Relaxed crystal structures

PmTeCl (P4/nmm), relaxed in r2SCAN+rVV10:
{"group": "P4/nmm", "origin": 2, "cell": {"a": 4.43, "c": 8.141}, "sites": [["Pm", "2c", 0.25, 0.25, 0.2386], ["Te", "2c", 0.25, 0.25, 0.6356], ["Cl", "2a", 0.75, 0.25, 0]]}

InSnTe (P-3m1), relaxed in r2SCAN+rVV10:
{"group": "P-3m1", "cell": {"a": 4.44, "c": 12.617}, "sites": [["In", "2d", "1/3", "2/3", 0.263], ["Sn", "2d", "1/3", "2/3", 0.0413], ["Te", "2d", "2/3", "1/3", 0.367]]}

InSnTe (R-3m), relaxed in r2SCAN+rVV10:
{"group": "R-3m", "cell": {"a": 4.476, "c": 36.887}, "sites": [["In", "6c", 0, 0, 0.4229], ["Sn", "6c", 0, 0, 0.3471], ["Te", "6c", 0, 0, 0.1243]]}

InSnTe (P4/nmm), relaxed in r2SCAN+rVV10:
{"group": "P4/nmm", "origin": 2, "cell": {"a": 4.454, "c": 9.028}, "sites": [["Sn", "2c", 0.25, 0.25, 0.3211], ["Te", "2c", 0.25, 0.25, 0.665], ["In", "2a", 0.75, 0.25, 0]]}
